Relaxed structures from a DFT study of a free-standing (001) film of 12 cation layers cut from polar orthorhombic (Pca21) Hf0.5Zr0.5O2; polar axis c, Hf and Zr in alternate planes, with 1 × (F⁻ added on the positive face and O replaced by F on the negative face) per 26 Å² cell

They can include metastable forms, forms that only their symmetry keeps from distorting, and reference structures, such as a clean host or a free molecule. Many lattices were held, and may come from another functional. Learned potentials proposed many of the starting structures, and made any amorphous part.

A film (2 F, 12 Hf, 47 O and 12 Zr atoms), relaxed in r2SCAN+rVV10:
73
Lattice="5.0381 0 0 -0.0016 5.2489 0 0 0 44.2" pbc="T T F"
F 2.139 1.027 6.977
O 0.381 3.292 7.763
O 4.395 0.539 8.186
Zr 3.758 2.373 8.316
Hf 1.164 5.081 8.35
O 2.687 3.917 9.308
O 2.18 1.302 9.497
O 4.508 2.095 10.271
O 0.432 4.645 10.294
Hf 3.647 0.201 10.687
Zr 1.343 2.804 10.764
O 2.749 4.01 11.925
O 2.304 1.354 11.991
O 4.642 0.65 12.608
O 0.449 3.261 12.696
Zr 3.705 2.444 13.235
Hf 1.348 5.08 13.238
O 2.306 1.235 14.503
O 2.737 3.887 14.487
O 4.634 1.955 15.138
O 0.378 4.594 15.115
Zr 1.346 2.801 15.744
Hf 3.682 0.174 15.762
O 2.31 1.378 17.029
O 2.728 4.022 17.023
O 4.669 0.674 17.626
O 0.392 3.305 17.642
Zr 3.694 2.457 18.275
Hf 1.352 5.079 18.282
O 2.306 1.226 19.555
O 2.721 3.874 19.554
O 0.359 4.572 20.142
O 4.645 1.944 20.169
Hf 3.681 0.171 20.81
Zr 1.342 2.793 20.801
O 2.314 1.376 22.084
O 2.728 4.024 22.081
O 4.677 0.677 22.669
O 0.389 3.307 22.694
Zr 3.694 2.456 23.329
Hf 1.354 5.078 23.337
O 2.309 1.224 24.611
O 2.722 3.872 24.611
O 4.648 1.941 25.223
O 0.359 4.57 25.196
Hf 3.682 0.17 25.865
Zr 1.345 2.792 25.857
O 2.315 1.376 27.142
O 2.728 4.024 27.137
O 4.678 0.677 27.724
O 0.39 3.309 27.749
Zr 3.7 2.455 28.386
Hf 1.354 5.078 28.393
O 2.308 1.226 29.669
O 2.723 3.874 29.66
O 4.652 1.941 30.279
O 0.36 4.572 30.259
Hf 3.673 0.167 30.918
Zr 1.357 2.793 30.914
O 2.317 1.382 32.212
O 2.721 4.027 32.182
O 4.662 0.677 32.784
O 0.385 3.31 32.803
Hf 1.329 5.087 33.431
Zr 3.746 2.433 33.49
O 2.691 3.898 34.643
O 2.273 1.235 34.726
O 0.274 4.531 35.335
O 4.65 1.922 35.453
Hf 3.531 0.105 35.949
Zr 1.469 2.879 35.985
O 2.547 4.105 37.127
F 2.429 1.453 37.223

A film (2 F, 12 Hf, 47 O and 12 Zr atoms), relaxed in r2SCAN+rVV10:
73
Lattice="5.0381 0 0 -0.0016 5.2489 0 0 0 44.2" pbc="T T F"
F 2.781 3.895 7.016
O 4.732 0.699 7.712
O 0.647 3.144 8.223
Zr 3.875 2.468 8.296
Hf 1.311 4.99 8.325
O 2.379 1.261 9.268
O 2.867 3.937 9.499
O 0.513 4.736 10.242
O 4.57 2.021 10.28
Zr 1.373 2.817 10.655
Hf 3.691 0.182 10.756
O 2.279 1.358 11.899
O 2.73 4.003 11.976
O 4.612 0.637 12.65
O 0.414 3.277 12.605
Zr 3.693 2.46 13.206
Hf 1.339 5.065 13.22
O 2.292 1.238 14.46
O 2.719 3.882 14.485
O 4.623 1.964 15.116
O 0.365 4.583 15.088
Hf 3.673 0.179 15.729
Zr 1.336 2.796 15.73
O 2.307 1.376 16.999
O 2.726 4.027 17.004
O 4.668 0.678 17.593
O 0.391 3.306 17.627
Zr 3.689 2.46 18.248
Hf 1.348 5.082 18.258
O 2.303 1.232 19.526
O 2.718 3.879 19.53
O 4.64 1.948 20.142
O 0.356 4.579 20.118
Hf 3.676 0.177 20.783
Zr 1.337 2.799 20.774
O 2.308 1.383 22.055
O 2.723 4.03 22.055
O 4.671 0.685 22.641
O 0.384 3.314 22.666
Zr 3.689 2.464 23.3
Hf 1.348 5.086 23.308
O 2.302 1.233 24.58
O 2.716 3.881 24.58
O 4.641 1.95 25.192
O 0.353 4.579 25.165
Hf 3.676 0.178 25.834
Zr 1.338 2.801 25.826
O 2.309 1.385 27.11
O 2.722 4.033 27.104
O 4.671 0.687 27.691
O 0.384 3.318 27.717
Zr 3.693 2.465 28.353
Hf 1.347 5.088 28.36
O 2.302 1.236 29.635
O 2.717 3.884 29.625
O 4.645 1.95 30.245
O 0.354 4.582 30.224
Hf 3.666 0.177 30.882
Zr 1.35 2.803 30.879
O 2.714 4.037 32.146
O 2.31 1.391 32.176
O 4.655 0.686 32.748
O 0.378 3.319 32.767
Hf 1.322 5.096 33.394
Zr 3.74 2.442 33.453
O 2.684 3.907 34.605
O 2.267 1.244 34.689
O 0.268 4.54 35.298
O 4.644 1.931 35.415
Hf 3.524 0.113 35.911
Zr 1.462 2.888 35.947
O 2.54 4.114 37.089
F 2.424 1.463 37.184
